Relaxed point defects in MgZnSeS (P3m1)

Each is one defect in a periodic cell, named by the atoms that it adds and removes. Nearby atoms may have rearranged, and its site needn't be the most stable one. Unless it was free, the lattice is the bulk crystal's, which may come from another functional.

Ru in place of one Zn atom (Mg12RuS12Se12Zn11, charge +1, atomic moments summing to 0.8 μB), relaxed in HSE06:
48
Lattice="8.0343 0 -6.5249 -4.0172 6.9579 -6.5249 4.0172 6.9579 6.5249" pbc="T T T"
Se 4.132 6.902 -9.192
Se 5.933 10.384 -9.189
Se 6.055 3.437 -9.073
Se 0.029 6.973 -9.134
Mg 6.009 3.487 -6.479
Mg 0.02 6.935 -6.548
Mg 4.01 6.949 -6.542
Mg 6.001 10.419 -6.522
S 3.997 2.327 -5.782
S -1.98 5.771 -5.796
S 2.022 5.773 -5.798
S 6.034 5.823 -5.821
S 0.003 9.265 -5.824
S 3.982 9.272 -5.824
S 8.024 9.289 -5.796
S 6.014 12.748 -5.821
S 8.02 2.292 -5.599
Zn 3.962 2.327 -3.451
Zn -1.852 5.698 -3.467
Zn 6.03 5.945 -3.492
Zn 0.021 9.25 -3.493
Zn 3.963 9.308 -3.461
Zn 6.023 12.751 -3.485
Zn 2.035 5.76 -3.449
Zn 8.04 9.304 -3.446
Ru 7.94 2.267 -3.315
Se 6.014 3.6 -2.652
Se 0.047 6.96 -2.61
Se 4.002 6.99 -2.609
Se 8.028 6.998 -2.584
Se 1.963 10.456 -2.605
Se 6.007 10.455 -2.628
Se 1.997 3.465 -2.542
Mg 6.011 3.51 -0.013
Mg 0.012 6.976 -0.033
Mg 4.011 6.959 -0.019
Mg 8.017 6.968 -0.001
Mg 2.011 10.416 -0.02
Mg 6.008 10.426 -0.044
Mg 0.017 13.876 0.023
Mg 2.005 3.481 0.051
S 1.999 5.803 0.742
S 6.016 5.81 0.744
S 4.015 9.269 0.743
Zn 1.96 5.846 3.073
Zn 6.035 5.812 3.09
Zn 4.035 9.254 3.079
Se 4.006 6.933 3.959

Ru in place of one Zn atom (Mg12RuS12Se12Zn11, atomic moments summing to 3.4 μB), relaxed in HSE06:
48
Lattice="8.0343 0 -6.5249 -4.0172 6.9579 -6.5249 4.0172 6.9579 6.5249" pbc="T T T"
Se 6.03 3.469 -9.124
Se 4.027 6.913 -9.082
Se 0.005 6.971 -9.108
Se 6.111 10.488 -9.076
Mg 6 3.479 -6.542
Mg -0.011 6.95 -6.52
Mg 4.008 6.944 -6.504
Mg 6.029 10.431 -6.495
S 8.018 2.302 -5.869
S 3.997 2.317 -5.786
S -2.022 5.791 -5.78
S 1.997 5.783 -5.779
S 6.024 5.793 -5.774
S -0.005 9.272 -5.773
S 4.002 9.273 -5.788
S 8.035 9.255 -5.774
S 6.02 12.754 -5.766
Zn 3.978 2.33 -3.442
Ru 8.065 2.345 -3.443
Zn -2.014 5.787 -3.43
Zn 2.019 5.791 -3.43
Zn 6.027 5.832 -3.425
Zn 0.051 9.294 -3.431
Zn 4.002 9.292 -3.442
Zn 8.045 9.258 -3.428
Zn 6.03 12.767 -3.42
Se 2.006 3.491 -2.579
Se 5.965 3.519 -2.588
Se 0.002 6.962 -2.604
Se 4.01 6.977 -2.589
Se 8.038 6.956 -2.571
Se 6.027 10.433 -2.606
Se 2.032 10.451 -2.569
Mg 2.007 3.472 0.004
Mg 6.011 3.475 -0.013
Mg -0.009 6.945 -0.024
Mg 4.012 6.95 -0.001
Mg 8.029 6.95 0.012
Mg 2.005 10.426 0.016
Mg 6.01 10.43 -0.025
S 1.997 5.79 0.741
S 6.021 5.788 0.747
S 4.016 9.269 0.746
Zn 2.005 5.831 3.081
Zn 6.043 5.792 3.095
Zn 4.04 9.295 3.093
Se 4.032 6.967 3.91
Mg 4.004 6.928 6.487

Ru in place of one Zn atom (Mg12RuS12Se12Zn11, charge -1, atomic moments summing to 2.5 μB), relaxed in HSE06:
48
Lattice="8.0343 0 -6.5249 -4.0172 6.9579 -6.5249 4.0172 6.9579 6.5249" pbc="T T T"
Se 6.015 3.477 -9.13
Se 4.018 6.935 -9.087
Se 0.016 6.973 -9.111
Se 6.086 10.467 -9.091
Mg 6.023 3.474 -6.528
Mg 4.011 6.944 -6.539
Mg -0.014 6.963 -6.523
Mg 6.024 10.428 -6.545
S 8.023 2.304 -5.962
S 3.999 2.317 -5.785
S -2.02 5.789 -5.783
S 1.995 5.793 -5.772
S 6.016 5.796 -5.76
S 0.006 9.276 -5.759
S 4.006 9.271 -5.783
S 8.026 9.25 -5.776
S 6.028 12.742 -5.767
Ru 8.043 2.345 -3.523
Zn 4.001 2.355 -3.427
Zn -2.056 5.811 -3.423
Zn 2.016 5.798 -3.419
Zn 6.012 5.799 -3.402
Zn 8.042 9.247 -3.424
Zn 0.013 9.313 -3.402
Zn 4.004 9.293 -3.44
Zn 6.074 12.774 -3.414
Se 2.002 3.498 -2.58
Se 5.969 3.511 -2.588
Se 8.04 6.943 -2.573
Se -0.007 6.959 -2.599
Se 4.005 6.988 -2.575
Se 2.034 10.45 -2.563
Se 6.025 10.423 -2.598
Mg 1.998 3.463 0.021
Mg 6.016 3.472 -0.045
Mg -0.011 6.933 -0.018
Mg 4.019 6.948 0.015
Mg 8.045 6.951 0.012
Mg 2.001 10.424 0.023
Mg 6.016 10.436 -0.016
S 2.004 5.795 0.749
S 6.035 5.786 0.752
S 4.018 9.273 0.756
Zn 2.021 5.778 3.11
Zn 6.055 5.795 3.106
Zn 4.029 9.3 3.12
Se 4.039 6.963 3.904
Mg 4.008 6.952 6.495

Ru in place of one Zn atom (Mg12RuS12Se12Zn11, charge +4, atomic moments summing to 1.6 μB), loosely relaxed in HSE06:
48
Lattice="8.0343 0 -6.5249 -4.0172 6.9579 -6.5249 4.0172 6.9579 6.5249" pbc="T T T"
Se 4.015 7.115 -9.191
Se 5.934 10.374 -9.207
Se 6.029 3.445 -9.07
Se -0.035 6.942 -9.087
Mg 5.932 3.524 -6.52
Mg 0.013 6.929 -6.511
Mg 6.03 10.438 -6.357
Mg 2.026 10.452 -6.371
Mg 3.996 6.979 -6.34
S 3.993 2.315 -5.809
S -1.996 5.796 -5.754
S 2.009 5.774 -5.789
S 6.049 5.819 -5.837
S 0.013 9.256 -5.807
S 8.048 9.295 -5.797
S 6.002 12.784 -5.806
S 4.019 9.294 -5.748
S 8.037 2.326 -5.599
Zn 3.776 2.159 -3.557
Zn 6.034 6.07 -3.562
Zn -1.743 5.654 -3.49
Zn 2.023 5.736 -3.464
Zn 0.17 9.169 -3.513
Zn 8.026 9.302 -3.475
Zn 5.773 12.627 -3.523
Ru 8.05 2.321 -3.394
Zn 3.97 9.287 -3.399
Se 6.163 3.404 -2.679
Se 3.997 6.942 -2.596
Se 0.046 6.963 -2.563
Se 8.037 6.983 -2.581
Se 6.034 10.435 -2.59
Se 1.976 10.464 -2.567
Se 2.011 3.462 -2.544
Mg 2.107 3.545 0.015
Mg 0.032 6.993 0
Mg 4.017 6.985 -0.004
Mg 7.999 6.962 -0.01
Mg 2.028 10.432 0.018
Mg 5.989 10.432 -0.014
Mg 0.017 13.813 -0.002
S 6.01 5.811 0.723
S 2.012 5.816 0.759
S 4.014 9.278 0.767
Zn 5.995 5.769 3.045
Zn 2.003 6.01 3.038
Zn 4.02 9.262 3.076
Se 4.037 6.948 3.972

Ru in place of one Zn atom (Mg12RuS12Se12Zn11, charge -2, atomic moments summing to 1.8 μB), relaxed in HSE06:
48
Lattice="8.0343 0 -6.5249 -4.0172 6.9579 -6.5249 4.0172 6.9579 6.5249" pbc="T T T"
Mg 4.015 6.947 -12.823
Se 4.02 7.127 -9.242
Se 5.92 10.342 -9.243
Se 5.951 3.524 -9.086
Se 0.011 6.969 -9.112
Mg 3.989 6.992 -6.666
Mg 6.005 10.394 -6.673
S 7.982 2.319 -6.579
Mg -0.009 6.977 -6.524
Mg 5.973 3.502 -6.352
S 3.941 2.306 -5.753
S -1.97 5.745 -5.77
S 2.017 5.809 -5.782
S 5.967 5.866 -5.768
S 0.089 9.288 -5.755
S 4.007 9.279 -5.787
S 8.002 9.254 -5.794
S 5.999 12.669 -5.765
Ru 8.058 2.324 -4.292
Zn 4.03 2.395 -3.381
Zn -2.076 5.835 -3.409
Zn 2.027 5.771 -3.411
Zn 6.031 5.768 -3.401
Zn -0.015 9.316 -3.386
Zn 4.008 9.292 -3.445
Zn 8.038 9.273 -3.427
Zn 6.098 12.797 -3.403
Zn -0.012 2.325 -3.237
Se 6.148 3.43 -2.73
Se 0.004 6.955 -2.592
Se 4.025 6.981 -2.564
Se 8.053 6.956 -2.581
Se 6.016 10.441 -2.577
Se 2.044 3.515 -2.503
Se 2.029 10.43 -2.545
Mg 6.057 3.481 -0.161
Mg -0.011 6.92 -0.018
Mg 4.04 6.971 0.038
Mg 8.061 6.955 0.006
Mg 2.016 10.388 0.047
Mg 5.979 10.439 0.016
Mg 1.98 3.452 0.336
S 6.047 5.771 0.74
S 2.023 5.85 0.786
S 4.017 9.267 0.855
Zn 6.039 5.784 3.109
Zn 2.046 5.728 3.158
Se 4.042 6.891 3.983

Ru in place of one Zn atom (Mg12RuS12Se12Zn11, charge -4), relaxed in HSE06:
48
Lattice="8.0343 0 -6.5249 -4.0172 6.9579 -6.5249 4.0172 6.9579 6.5249" pbc="T T T"
Mg 4.14 7.066 -12.74
Ru 4.648 9.048 -10.543
Se 6.003 3.652 -9.255
Se -0.039 6.962 -9.193
Se 3.848 7.037 -8.93
Se 5.926 10.529 -8.889
Mg 5.848 3.585 -6.726
Mg 0.047 6.957 -6.621
Mg 4.001 6.968 -6.448
Mg 6.109 10.418 -6.414
S 7.784 2.403 -6.22
S 0.226 9.288 -6.013
S -1.885 5.671 -5.925
S 3.962 2.327 -5.773
S 2.003 5.751 -5.724
S 6.016 5.828 -5.732
S 8.076 9.179 -5.709
S 4.089 9.272 -5.673
S 6.107 12.739 -5.672
Zn -2.197 6.844 -3.865
Zn -0.882 8.989 -3.901
Zn 4.116 2.416 -3.386
Zn 2 5.718 -3.353
Zn 6.132 5.678 -3.378
Zn 1.987 12.635 -3.397
Zn 3.952 9.264 -3.329
Zn 8.117 9.296 -3.342
Zn 6.054 12.769 -3.323
Zn -0.044 2.335 -3.235
Se 6.324 3.327 -2.827
Se 0.075 6.945 -2.55
Se 4.081 6.881 -2.556
Se 1.923 10.339 -2.605
Se 2.072 3.44 -2.467
Se 8.068 6.976 -2.513
Se 6.009 10.393 -2.537
Mg 6.239 3.444 -0.256
Mg 2.036 10.316 -0.053
Mg 0.031 6.875 -0.023
Mg 4.065 6.875 0.041
Mg 5.959 10.398 0.036
Mg 8.131 6.947 0.072
Mg 1.928 3.326 0.413
S 6.109 5.72 0.721
S 2.049 5.782 0.835
S 4.022 9.182 0.827
Zn 2.07 5.755 3.216
Se 4.073 6.939 4.027

Ru in place of one Zn atom (Mg12RuS12Se12Zn11, charge -3, atomic moments summing to 0.9 μB), relaxed in HSE06:
48
Lattice="8.0343 0 -6.5249 -4.0172 6.9579 -6.5249 4.0172 6.9579 6.5249" pbc="T T T"
Ru 4.562 9.086 -10.408
Zn 2.061 5.836 -9.869
Se 6.025 3.657 -9.223
Se -0.025 6.963 -9.185
Se 3.877 7.033 -8.879
Se 5.99 10.536 -8.847
Mg 5.918 3.546 -6.696
Mg 2.189 10.394 -6.722
Mg 0.046 6.941 -6.618
Mg -3.941 6.978 -6.496
Mg 4.028 6.954 -6.387
Mg 6.107 10.411 -6.36
S 7.873 2.336 -6.117
S 0.17 9.272 -5.958
S -1.941 5.729 -5.904
S 3.997 2.321 -5.781
S 2.002 5.755 -5.722
S 6.042 5.793 -5.714
S 8.09 9.187 -5.692
S 4.078 9.269 -5.657
S 6.108 12.758 -5.691
Zn -0.905 8.979 -3.861
Zn -2.234 6.839 -3.845
Zn 4.139 2.396 -3.405
Zn 6.119 5.689 -3.358
Zn 2.003 5.757 -3.355
Zn 2.015 12.621 -3.408
Zn 3.964 9.286 -3.309
Zn 8.134 9.31 -3.326
Se 6.31 3.336 -2.767
Se 0.043 6.948 -2.559
Se 1.93 10.348 -2.583
Se 2.068 3.44 -2.528
Se 4.076 6.9 -2.546
Se 8.06 6.979 -2.51
Se 6.035 10.423 -2.547
Mg 0.019 6.896 -0.023
Mg 2.03 10.349 -0.037
Mg 5.991 10.402 0.027
Mg 4.042 6.876 0.05
Mg 8.104 6.937 0.07
Mg 1.991 3.331 0.174
S 6.087 5.721 0.725
S 2.023 5.728 0.808
S 4.027 9.201 0.801
Zn 2.019 5.745 3.186
Zn 3.962 9.313 3.221
Se 4.056 6.936 3.918

Ru in place of one Zn atom (Mg12RuS12Se12Zn11, charge +3, atomic moments summing to 0.8 μB), loosely relaxed in HSE06:
48
Lattice="8.0343 0 -6.5249 -4.0172 6.9579 -6.5249 4.0172 6.9579 6.5249" pbc="T T T"
Se 4.04 7.063 -9.195
Se 5.936 10.376 -9.17
Se 6.04 3.472 -9.095
Se -0.043 6.939 -9.107
Mg 5.948 3.517 -6.537
Mg 0.009 6.926 -6.528
Mg 3.994 6.976 -6.388
Mg 2.021 10.443 -6.422
Mg 6.019 10.433 -6.421
S 4.003 2.318 -5.795
S -2.003 5.798 -5.782
S 2.01 5.777 -5.793
S 6.044 5.819 -5.834
S 0.009 9.26 -5.833
S 4.011 9.29 -5.759
S 8.037 9.296 -5.797
S 6.005 12.773 -5.804
S 8.045 2.332 -5.611
Zn 3.836 2.198 -3.519
Zn -1.817 5.72 -3.492
Zn 2.03 5.752 -3.46
Zn 6.067 5.971 -3.528
Zn 0.119 9.201 -3.532
Zn 8.038 9.302 -3.469
Zn 5.808 12.645 -3.508
Ru 8.033 2.305 -3.385
Zn 3.974 9.283 -3.407
Se 6.136 3.447 -2.686
Se 2.016 3.467 -2.553
Se 4.027 6.933 -2.614
Se 0.042 6.97 -2.596
Se 8.043 6.984 -2.586
Se 6.033 10.435 -2.595
Se 1.967 10.453 -2.585
Mg 2.079 3.537 0.014
Mg 0.02 6.995 -0.025
Mg 4.018 6.981 -0.026
Mg 8.003 6.963 -0.009
Mg 2.019 10.433 0.008
Mg 6.002 10.432 -0.016
Mg 0.005 13.835 -0.014
S 2.007 5.822 0.731
S 6.008 5.801 0.714
S 4.016 9.279 0.748
Zn 5.994 5.768 3.046
Zn 1.987 5.954 3.022
Zn 4.029 9.27 3.064
Se 4.016 6.945 3.951

W in place of one Zn atom (Mg12S12Se12WZn11, charge +4), relaxed in r2SCAN:
48
Lattice="8.0343 0 -6.5249 -4.0172 6.9579 -6.5249 4.0172 6.9579 6.5249" pbc="T T T"
Se 4.017 7.075 -9.159
Se 5.938 10.378 -9.181
Se 6.039 3.456 -9.091
Se -0.045 6.94 -9.097
Mg 5.887 3.543 -6.554
Mg 0.01 6.916 -6.524
Mg 3.996 6.959 -6.306
Mg 2.012 10.447 -6.319
Mg 6.03 10.426 -6.324
S 3.993 2.313 -5.778
S -2.002 5.783 -5.769
S 2.001 5.766 -5.783
S 6.049 5.81 -5.794
S 0 9.238 -5.789
S 8.051 9.286 -5.789
S 5.992 12.778 -5.809
S 4.016 9.281 -5.745
S 8.028 2.323 -5.642
Zn 3.754 2.161 -3.533
Zn -1.738 5.647 -3.522
Zn 2.034 5.758 -3.465
Zn 6.031 6.098 -3.524
Zn 0.257 9.126 -3.517
Zn 8.049 9.322 -3.47
Zn 5.756 12.641 -3.543
W 8.038 2.32 -3.391
Zn 4.021 9.285 -3.396
Se 6.133 3.429 -2.638
Se 2.002 3.473 -2.563
Se 0.04 6.938 -2.569
Se 3.994 6.948 -2.598
Se 8.036 7.004 -2.581
Se 2.01 10.466 -2.593
Se 6.049 10.456 -2.606
Mg 2.135 3.555 -0.024
Mg 0.022 6.984 0.004
Mg 4.012 6.986 -0.012
Mg 7.989 6.966 -0.011
Mg 2.03 10.416 -0.003
Mg 5.991 10.422 -0.013
Mg 0.008 13.771 -0.023
S 6 5.812 0.727
S 2.011 5.81 0.753
S 4.014 9.272 0.769
Zn 5.987 5.793 3.041
Zn 2.007 6.102 3.003
Zn 4.025 9.258 3.071
Se 4.031 6.958 3.963

W in place of one Zn atom (Mg12S12Se12WZn11, charge +2, atomic moments summing to 1.7 μB), loosely relaxed in r2SCAN:
48
Lattice="8.0343 0 -6.5249 -4.0172 6.9579 -6.5249 4.0172 6.9579 6.5249" pbc="T T T"
Se 6.032 3.473 -9.101
Se -0.032 6.946 -9.113
Se 4.018 6.958 -9.132
Se 6.044 10.446 -9.133
Mg 5.953 3.508 -6.538
Mg 0.005 6.932 -6.527
Mg 4.005 6.957 -6.433
Mg 2.009 10.441 -6.441
Mg 6.025 10.433 -6.436
S 4.003 2.311 -5.775
S -2.005 5.789 -5.768
S 2.008 5.778 -5.782
S 6.037 5.804 -5.792
S -0.002 9.257 -5.791
S 4.013 9.277 -5.762
S 8.039 9.285 -5.783
S 6.005 12.768 -5.786
S 8.035 2.321 -5.697
Zn 3.904 2.246 -3.474
Zn -1.881 5.737 -3.466
Zn 2.036 5.772 -3.454
Zn 6.038 5.936 -3.481
Zn 0.11 9.206 -3.48
Zn 8.037 9.315 -3.456
Zn 5.897 12.705 -3.476
W 8.046 2.325 -3.369
Zn 4.015 9.281 -3.411
Se 2 3.469 -2.579
Se 6.026 3.483 -2.614
Se 0.036 6.944 -2.593
Se 4.015 6.95 -2.599
Se 8.036 6.995 -2.598
Se 2.003 10.448 -2.597
Se 6.03 10.447 -2.598
Mg 2.071 3.52 -0.017
Mg 0.01 6.975 -0.008
Mg 4.013 6.969 -0.008
Mg 8.008 6.959 -0.014
Mg 2.016 10.427 -0.005
Mg 6.007 10.425 -0.006
Mg 0.004 13.839 -0.012
S 6.011 5.802 0.738
S 2.006 5.805 0.751
S 4.01 9.272 0.757
Zn 6 5.79 3.064
Zn 2.005 5.936 3.053
Zn 4.012 9.269 3.077
Se 4.022 6.962 3.949

W in place of one Zn atom (Mg12S12Se12WZn11), loosely relaxed in r2SCAN:
48
Lattice="8.0343 0 -6.5249 -4.0172 6.9579 -6.5249 4.0172 6.9579 6.5249" pbc="T T T"
Se 6.042 3.473 -9.121
Se 4.017 6.932 -9.125
Se 0.006 6.952 -9.111
Se 6.07 10.437 -9.123
Mg 6.012 3.476 -6.535
Mg 0.001 6.945 -6.523
Mg 4.018 6.943 -6.512
Mg 2.019 10.426 -6.518
Mg 6.035 10.423 -6.513
S 8.049 2.308 -5.864
S 4.019 2.303 -5.774
S -2.001 5.779 -5.77
S 2.012 5.78 -5.775
S 6.03 5.79 -5.776
S 0.017 9.264 -5.771
S 4.025 9.263 -5.769
S 8.045 9.263 -5.781
S 6.027 12.743 -5.775
W 8.054 2.319 -3.473
Zn 3.998 2.305 -3.43
Zn -1.983 5.785 -3.427
Zn 2.028 5.791 -3.435
Zn 6.029 5.817 -3.429
Zn 0.055 9.272 -3.423
Zn 4.04 9.271 -3.426
Zn 8.063 9.269 -3.44
Zn 6.007 12.726 -3.429
Se 2.016 3.482 -2.591
Se 6.017 3.481 -2.606
Se 0.023 6.947 -2.598
Se 4.026 6.957 -2.588
Se 8.051 6.953 -2.605
Se 2.045 10.442 -2.589
Se 6.049 10.417 -2.594
Mg 2.046 3.483 -0.007
Mg 0.009 6.94 -0.01
Mg 8.044 6.949 -0.019
Mg 4.027 6.95 0
Mg 2.023 10.422 0
Mg 6.031 10.421 -0.003
Mg 0.009 13.877 -0.015
S 6.038 5.789 0.743
S 2.021 5.792 0.753
S 4.028 9.265 0.761
Zn 2.044 5.806 3.097
Zn 6.059 5.792 3.081
Zn 4.037 9.271 3.102
Se 4.052 6.949 3.922

W in place of one Zn atom (Mg12S12Se12WZn11, charge -2, atomic moments summing to 1.7 μB), loosely relaxed in r2SCAN:
48
Lattice="8.0343 0 -6.5249 -4.0172 6.9579 -6.5249 4.0172 6.9579 6.5249" pbc="T T T"
Mg 3.979 6.961 -12.993
Se 3.999 7.025 -9.202
Se 5.995 3.497 -9.095
Se 0.008 6.959 -9.076
Se 5.887 10.455 -9.092
Mg 3.973 6.997 -6.578
Mg 1.94 3.506 -6.481
Mg -0.009 7.018 -6.502
Mg 5.986 10.446 -6.536
Mg 6.049 3.408 -6.408
S 3.931 2.25 -6.008
S 6.004 5.82 -5.973
Mg 2.026 10.505 -6.015
S 8.133 2.311 -5.827
S -2.016 5.795 -5.777
S 1.987 5.837 -5.779
S 8.014 9.302 -5.8
S 5.952 12.757 -5.773
S -0.062 9.306 -5.682
S 4.053 9.256 -5.66
Zn 4.997 1.858 -3.949
Zn 6.951 5.099 -3.936
Zn -0.002 2.418 -3.401
W 7.367 2.601 -3.411
Zn -2.01 5.792 -3.411
Zn 2.057 5.785 -3.379
Zn -0.149 9.303 -3.354
Zn 8.029 9.31 -3.44
Zn 5.996 12.731 -3.406
Zn 4.003 9.182 -3.307
Se 2.037 3.456 -2.7
Se 8.035 6.975 -2.701
Se 4.043 6.92 -2.586
Se -0.002 6.97 -2.626
Se 6.008 10.434 -2.566
Se 1.948 10.488 -2.635
Se 5.738 3.697 -1.987
Mg 2.032 3.518 -0.157
Mg 7.946 6.886 -0.146
Mg -0.003 6.978 -0.064
Mg 3.972 6.976 -0.065
Mg 1.98 10.457 -0.047
S 1.987 5.806 0.746
S 3.943 9.29 0.751
S 5.97 5.927 0.897
Zn 2.043 5.802 3.114
Zn 6.003 5.927 3.211
Se 3.976 7.021 3.997

W in place of one Zn atom (Mg12S12Se12WZn11, charge -4, atomic moments summing to 1.6 μB), loosely relaxed in r2SCAN:
48
Lattice="8.0343 0 -6.5249 -4.0172 6.9579 -6.5249 4.0172 6.9579 6.5249" pbc="T T T"
Mg 4.176 7.066 -12.759
Zn 2.053 5.832 -9.848
Se 6.001 3.639 -9.295
Se -0.042 6.926 -9.206
Se 3.855 7.005 -8.829
Se 5.87 10.607 -8.818
Mg 5.793 3.636 -6.775
Mg 2.258 10.381 -6.748
Mg 0.121 6.925 -6.633
Mg 4.006 6.992 -6.354
Mg 6.127 10.428 -6.364
S 7.762 2.481 -6.275
S -1.816 5.642 -5.996
S 0.265 9.253 -6.039
S 3.97 2.313 -5.781
S 2.041 5.727 -5.674
S 6.027 5.835 -5.721
S 8.087 9.167 -5.715
S 6.127 12.748 -5.66
S 4.117 9.288 -5.614
W 8.517 2.076 -4.001
Zn -2.218 6.863 -3.978
Zn -0.999 9.02 -3.979
Zn 4.095 2.355 -3.409
Zn 6.106 5.69 -3.383
Zn 8.105 9.302 -3.367
Zn 1.986 12.601 -3.379
Zn 1.984 5.75 -3.295
Zn 3.947 9.289 -3.279
Se 6.272 3.328 -2.814
Se 1.893 10.315 -2.61
Se 2.083 3.435 -2.496
Se 0.067 6.945 -2.549
Se 4.083 6.891 -2.532
Se 8.043 6.999 -2.521
Se 6.015 10.422 -2.52
Mg 2.049 10.294 -0.064
Mg 0.05 6.859 -0.036
Mg 4.079 6.85 0.057
Mg 8.142 6.925 0.068
Mg 5.964 10.394 0.058
Mg 1.998 3.331 0.287
S 6.12 5.705 0.737
S 4.037 9.155 0.83
S 2.062 5.766 0.853
Zn 2.062 5.807 3.22
Zn 3.984 9.28 3.268
Se 4.082 6.938 4.03

W in place of one Zn atom (Mg12S12Se12WZn11, charge -3, atomic moments summing to 2.5 μB), loosely relaxed in r2SCAN:
48
Lattice="8.0343 0 -6.5249 -4.0172 6.9579 -6.5249 4.0172 6.9579 6.5249" pbc="T T T"
Zn 5.958 5.795 -9.862
Se 3.96 7.032 -9.152
Se 0.006 7.009 -9.082
Se 5.912 10.451 -9.09
Se 5.991 3.49 -9.032
Mg 3.9 7.021 -6.574
Mg -0.071 7.028 -6.506
Mg 7.981 6.952 -6.537
Mg 5.949 10.422 -6.527
Mg 7.986 13.846 -6.515
Mg 1.936 3.516 -6.449
Mg 6.111 3.415 -6.24
Mg 1.995 10.473 -6.177
S 8.262 2.234 -6.057
S 3.916 2.27 -5.986
S 5.914 5.871 -5.97
S 1.92 5.855 -5.764
S 7.986 9.293 -5.761
S 5.942 12.732 -5.763
S -2.04 5.772 -5.727
S -0.058 9.301 -5.655
S 4.011 9.272 -5.634
Zn 6.936 5.036 -3.957
Zn 5.133 1.886 -3.943
W 7.582 2.581 -3.711
Zn 0 2.435 -3.35
Zn 2.028 5.83 -3.369
Zn 8.03 9.298 -3.388
Zn 5.999 12.756 -3.378
Zn 3.981 9.226 -3.288
Zn -0.121 9.317 -3.337
Se 2.066 3.49 -2.749
Se 8.012 6.955 -2.689
Se -0.036 6.983 -2.584
Se 4.02 6.957 -2.577
Se 1.949 10.509 -2.569
Se 5.998 10.447 -2.543
Se 5.82 3.639 -2.071
Mg 2.115 3.542 -0.22
Mg 7.951 6.915 -0.128
Mg 3.983 6.987 -0.056
Mg 1.964 10.439 0.011
S 1.994 5.812 0.731
S 3.939 9.288 0.786
S 5.975 5.891 0.869
Zn 2.011 5.791 3.097
Zn 6.029 5.923 3.181
Se 3.98 6.994 3.951

W in place of one Zn atom (Mg12S12Se12WZn11, charge -1, atomic moments summing to 3.8 μB), loosely relaxed in r2SCAN:
48
Lattice="8.0343 0 -6.5249 -4.0172 6.9579 -6.5249 4.0172 6.9579 6.5249" pbc="T T T"
Se 4.021 7.022 -9.161
Se 0.024 6.956 -9.099
Se 6.019 10.419 -9.117
Se 6.032 3.473 -9.046
Mg 4.014 6.948 -6.592
Mg 6.039 10.399 -6.55
Mg 2.018 3.472 -6.51
Mg -0.014 6.947 -6.509
Mg 8.032 6.915 -6.516
Mg 6.126 3.413 -6.368
Mg 2.031 10.429 -6.406
S 8.207 2.182 -6.159
S 4.02 2.302 -5.774
S 2.013 5.8 -5.782
S 6.004 5.794 -5.772
S 8.052 9.245 -5.761
S 6.032 12.706 -5.767
S -1.982 5.728 -5.744
S 0.029 9.25 -5.722
S 4.044 9.248 -5.747
W 7.759 2.566 -3.812
Zn 4.045 2.31 -3.436
Zn -2.038 5.785 -3.383
Zn 2.031 5.819 -3.438
Zn 6.049 5.794 -3.432
Zn -0.008 9.283 -3.378
Zn 4.065 9.276 -3.413
Zn 8.081 9.28 -3.412
Zn 6.078 12.771 -3.416
Se 2.024 3.494 -2.652
Se 0.009 6.944 -2.579
Se 8.062 6.949 -2.6
Se 4.027 6.978 -2.579
Se 2.045 10.433 -2.587
Se 6.061 10.438 -2.578
Se 5.851 3.587 -2.41
Mg 2.115 3.483 -0.068
Mg 0.029 13.764 -0.071
Mg 4.042 6.949 0.006
Mg 8.072 6.949 -0.01
Mg 2.032 10.388 0.002
S 2.032 5.782 0.73
S 6.061 5.811 0.772
S 4.033 9.257 0.78
Zn 2.018 5.74 3.077
Zn 6.069 5.8 3.106
Zn 4.01 9.283 3.142
Se 4.031 6.92 3.875

W in place of one Zn atom (Mg12S12Se12WZn11, charge +1, atomic moments summing to 2.5 μB), loosely relaxed in r2SCAN:
48
Lattice="8.0343 0 -6.5249 -4.0172 6.9579 -6.5249 4.0172 6.9579 6.5249" pbc="T T T"
Se 4.107 6.832 -9.152
Se 6.065 3.43 -9.088
Se 0.019 6.979 -9.122
Se 6.035 10.434 -9.135
Mg 6 3.493 -6.507
Mg 0.014 6.935 -6.531
Mg 4.011 6.933 -6.513
Mg 6.025 10.429 -6.488
S 4.006 2.322 -5.776
S -1.981 5.761 -5.782
S 2.016 5.776 -5.775
S 6.035 5.813 -5.788
S -0.013 9.256 -5.786
S 3.996 9.269 -5.819
S 8.042 9.282 -5.787
S 6.012 12.754 -5.79
S 8.009 2.276 -5.686
Zn 3.952 2.315 -3.459
Zn -1.877 5.691 -3.466
Zn 6 5.979 -3.474
Zn 0.041 9.228 -3.46
Zn 3.999 9.314 -3.457
Zn 8.056 9.316 -3.452
Zn 5.984 12.733 -3.466
Zn 2.036 5.785 -3.437
W 7.935 2.302 -3.303
Se 1.996 3.474 -2.564
Se 5.925 3.649 -2.584
Se 0.03 6.941 -2.596
Se 3.986 7.016 -2.597
Se 8.031 7.002 -2.598
Se 6.027 10.444 -2.617
Se 1.994 10.458 -2.62
Mg 2.011 3.48 0.025
Mg 0.012 6.964 -0.01
Mg 4.009 6.955 -0.006
Mg 8.023 6.967 -0.012
Mg 2.024 10.41 -0.029
Mg 6.013 10.426 -0.02
Mg 0.021 13.85 0.008
Mg 5.996 3.506 0.053
S 2.003 5.792 0.763
S 6.022 5.819 0.757
S 4.02 9.263 0.75
Zn 6.036 5.826 3.089
Zn 1.992 5.86 3.089
Zn 4.037 9.248 3.077
Se 4.022 6.946 3.951
